Relaxed surfaces of CdCu2In2Se5 (C2221)

Miller indices refer to the conventional cell with roughly a = 29.7 Å, b = 5.9 Å, c = 5.9 Å. A slab's termination, or an adsorbate's site, needn't be the most stable one. Unless it was free, the lattice is the bulk crystal's, which may come from another functional.

A (011) slab (10 Cd, 20 Cu, 20 In and 50 Se atoms), relaxed in r2SCAN:
100
Lattice="8.2855 0 0 0 29.5695 0 0 0 22.9256" pbc="T T F"
Se 4.108 5.652 6.993
Se 0.187 11.892 7.059
Se 4.364 17.587 7.085
Se 0.157 23.847 7.115
Se 4.06 23.86 7.093
Se 8.051 29.534 7.106
Se 8.237 5.761 7.239
Se 4.176 0.048 7.294
Se 4.042 11.942 7.277
Se 8.238 17.675 7.258
Cd 2.157 7.027 7.808
Cd 6.045 7.056 7.807
In 6.248 24.931 7.827
In 1.867 1.047 7.945
In 6.355 12.921 7.921
Cu 2.016 13.016 7.947
In 2.257 18.682 7.89
Cu 6.215 18.727 7.909
Cu 2.121 24.903 7.895
Cu 6.213 1.104 7.954
Cu 4.105 4.611 9.139
Cu 8.219 10.781 9.148
Cu 4.109 16.515 9.197
Cd 0.049 22.307 9.25
Cd 4.126 22.324 9.241
Cu 0.044 28.426 9.2
Se 6.012 3.019 9.317
Se 1.822 9.109 9.343
Se 6.309 9.156 9.335
Se 2.193 14.918 9.33
Se 6.227 20.675 9.258
Se 1.931 26.791 9.317
In 8.225 4.41 9.449
In 4.037 10.466 9.412
In 8.222 16.269 9.448
In 4.169 28.156 9.44
Se 2.185 3.057 9.539
Se 2.098 20.649 9.541
Se 6.008 14.892 9.552
Se 6.42 26.827 9.563
Se 0.1 0.089 11.315
Se 4.133 5.871 11.26
Se 8.16 11.929 11.311
Se 4.041 17.764 11.309
In 6.193 1.534 11.463
Cu 2.05 1.566 11.463
Cd 2.05 7.508 11.463
Cd 6.193 7.552 11.463
In 2.05 13.408 11.463
Cu 6.193 13.387 11.463
Cu 2.05 19.153 11.463
In 6.193 19.288 11.463
Se 4.234 23.841 11.458
Se 8.151 23.841 11.467
In 2.05 25.284 11.463
Cu 6.193 25.308 11.463
Se 4 0.089 11.61
Se 4.226 11.929 11.615
Se 0.059 17.764 11.617
Se 8.252 5.871 11.665
Se 1.915 3.057 13.386
Se 6.378 14.892 13.374
Se 2.002 20.649 13.385
Se 5.966 26.827 13.362
In 4.161 4.41 13.477
In 0.063 10.466 13.513
In 4.164 16.269 13.478
In 8.216 28.156 13.486
Se 6.373 3.019 13.608
Se 2.278 9.109 13.582
Se 6.077 9.156 13.59
Se 1.907 14.918 13.595
Se 2.169 26.791 13.608
Cu 8.276 16.515 13.729
Se 6.159 20.675 13.667
Cd 4.051 22.307 13.676
Cd 8.26 22.324 13.685
Cu 4.055 28.426 13.725
Cu 8.281 4.611 13.786
Cu 4.166 10.781 13.777
In 2.233 1.047 14.981
Cu 6.173 1.104 14.971
In 6.03 12.921 15.005
Cu 2.084 13.016 14.979
In 1.843 18.682 15.036
Cu 6.17 18.727 15.016
Cu 1.979 24.903 15.031
Cd 1.943 7.027 15.118
Cd 6.34 7.056 15.118
In 6.137 24.931 15.098
Se 8.21 0.048 15.632
Se 0.058 11.942 15.648
Se 4.148 5.761 15.687
Se 4.147 17.675 15.667
Se 8.021 17.587 15.84
Se 3.942 23.847 15.811
Se 0.04 23.86 15.833
Se 4.334 29.534 15.82
Se 8.277 5.652 15.933
Se 3.913 11.892 15.867

A (401) slab (6 Cd, 12 Cu, 12 In and 30 Se atoms), relaxed in r2SCAN with the first 23 atoms held:
60
Lattice="5.8648 0 0 -2.9324 18.8575 0 0 0 28.0218" pbc="T T F"
Se 4.408 2.385 11.655
Cu 0 4.324 11.779
Se 4.564 6.358 12.035
Cu 0 8.391 12.291
Se -1.456 10.33 12.415
In 0 12.486 12.781
Se -1.561 14.553 13.125
Cd 0 16.69 13.186
Se 1.561 0.089 13.378
Cu 2.932 2.089 13.548
Se 1.456 4 13.695
In 2.932 6.134 14.078
Se 1.301 8.174 14.329
In 2.932 10.214 14.58
Se 1.456 12.348 14.964
Cu 2.932 14.259 15.11
Se 1.561 16.259 15.28
Se 4.304 1.795 15.533
Cd 2.932 18.516 15.473
In 0 3.862 15.877
Se 4.408 6.018 16.243
Cu 0 7.957 16.367
Se -1.301 9.991 16.623
Se 4.318 2.839 7.179
Se 4.383 6.74 7.858
Cu -0.004 1.493 8.092
Cu -0.465 4.631 8.238
Se 4.163 10.923 8.219
Se -1.544 15.199 8.461
In -0.417 8.856 8.847
Cd -0.361 13.014 9.027
Se 1.575 0.272 9.169
In 3.062 2.47 9.387
Cu -0.366 16.874 9.494
Se 1.322 4.45 9.771
In 2.896 6.487 9.991
Cu 3.113 10.676 10.366
Se 1.573 8.739 10.451
Se 1.596 12.613 10.708
Cd 3.08 14.893 10.732
Se 1.433 16.983 10.979
In 0.004 0.254 11.291
Cu 0.108 11.947 16.948
Se -1.333 13.956 16.925
In -0.044 16.243 17.356
Se -1.565 18.287 17.709
Cd 3.082 1.487 17.924
Se 1.604 3.744 17.945
Se 1.565 7.594 18.203
Cu 3.115 5.683 18.306
In 2.529 13.894 18.503
In 2.922 9.827 18.71
Se 1.232 11.782 19.064
Cu 2.419 18.061 19.133
Se 1.408 15.964 19.515
Cd -0.332 3.257 19.627
In -0.447 7.447 19.807
Se 4.367 1.049 20.138
Se 4.187 5.342 20.424
Se -1.397 9.587 20.728

A (510) slab (6 Cd, 12 Cu, 12 In and 30 Se atoms), relaxed in r2SCAN:
60
Lattice="5.8527 0 0 0 20.8221 0 0 0 25.1586" pbc="T T F"
Se 4.464 1.045 7.074
Se 4.318 5.493 7.189
Se 4.477 9.473 7.245
Se 4.281 13.336 7.206
Se 4.296 17.616 7.156
Cd 5.55 3.356 7.845
In 5.545 19.706 7.894
Cu 5.409 7.447 7.959
Cu 5.456 11.467 8
In 5.455 15.391 7.962
Cd 2.982 1.174 9.295
In 3.03 9.495 9.325
Cu 3.192 13.519 9.319
Cu 3.083 17.58 9.254
In 3.023 5.515 9.425
Se 1.529 11.677 9.395
Se 1.325 7.471 9.54
Se 1.709 15.573 9.469
Se 1.713 19.635 9.453
Se 1.526 3.308 9.663
Se 4.454 17.709 11.306
Se 4.595 1.289 11.445
Se 4.596 5.357 11.543
In 0.059 11.441 11.542
Se 4.307 13.576 11.497
Cu 0.068 3.346 11.629
Cu 0.005 7.442 11.574
Se 4.367 9.347 11.638
In 0.142 15.565 11.608
Cd 0.125 19.866 11.637
Se 1.44 7.519 13.521
Cu 2.995 13.52 13.529
Cd 3.051 17.822 13.522
In 3.068 1.302 13.551
In 2.985 5.425 13.617
Cu 2.931 9.424 13.585
Se 1.669 11.51 13.615
Se 1.381 3.29 13.662
Se 1.668 15.577 13.713
Se 1.528 19.98 13.852
Se 4.453 13.559 15.495
Se 4.252 9.395 15.619
Se 4.635 1.294 15.69
In 0.096 11.352 15.734
Se 4.64 18.053 15.705
Cu 0.266 3.347 15.839
Se 4.455 5.189 15.764
In 0.104 7.371 15.833
Cd 0.056 15.692 15.863
Cu 0.156 20.108 15.905
In 2.528 1.475 17.197
Cu 2.53 5.399 17.158
Cu 2.483 9.419 17.2
Cd 2.624 13.51 17.314
In 2.618 17.983 17.265
Se 1.551 7.393 17.913
Se 1.355 3.53 17.952
Se 1.392 11.374 17.97
Se 1.37 20.072 18.003
Se 1.538 15.821 18.084
